Crystal record: CaTiAsBr (Pmm2)

CaTiAsBr was built from CaTiAsI (Pmm2; itself a randomly generated crystal) by replacing I by Br.

We optimised the atoms and lattice with plane-wave PBEsol in our DFT code, keeping the symmetry. We then ran r2SCAN (VASP) on the result. For comparison we relaxed it with the machine-learned potential PET-OMat-S.

Computing times, on virtual CPUs of a shared Intel Xeon (Granite Rapids) server
Method | k-points | One run
PBEsol (our DFT code) | 7×8×6 | 84 s on 1 CPU
r2SCAN (VASP) | 7×8×6 | not given
HSE06 (our DFT code) | 4×5×4 | 7.3 min on 2 CPUs
PET-OMat-S | n/a | under 1 s on 1 CPU
One run is the wall time to compute the 4-atom cell from scratch, at fixed geometry with those k-points, plus any analysis of its bands, orbitals and charges, which differs between methods.

The cell's proportions changed by 53% as it relaxed. A machine-learned potential finds that this structure, once disturbed, distorts and gains at least 43 meV per atom. The formation energy's elemental references include the Br2 molecule. Bulk CaTiAsBr was computed with parallel spins. At its relaxed geometry under PBEsol, the lower of two antiparallel starts ends within 15 meV per magnetic atom, so the true order is left open. A review of the runs doubts the spin moment per atom from r2SCAN (VASP), as the run may have ended in a false, metastable or unconverged electronic or spin state.

data_CaTiAsBr
_symmetry_space_group_name_H-M 'Pmm2'
_symmetry_Int_Tables_number 25
_cell_length_a 4.172
_cell_length_b 5.346
_cell_length_c 4.025
_cell_angle_alpha 90
_cell_angle_beta 90
_cell_angle_gamma 90
loop_
_atom_site_label
_atom_site_fract_x
_atom_site_fract_y
_atom_site_fract_z
Ca1 0.5 0.5 0.0489
Ti1 0 0 0.5366
As1 0 0.5 0.5528
Br1 0.5 0 0.098

Property | PBEsol | PET-OMat-S | r2SCAN
Formation energy (eV/atom) | −0.841 | −0.831 | n/a
Spin moment per atom (μB) | 0.44 | n/a | 0.09
Volume per atom (Å³) | 22.44 | 24.02 | n/a
Bulk modulus (GPa) | n/a | 44 | n/a

It has no band gap in PBEsol, and the states at the Fermi level are mainly Ti d.

At 0 K, PET-OMat-S finds it unstable, with imaginary vibration in a supercell of 32 atoms (down to 34i cm⁻¹).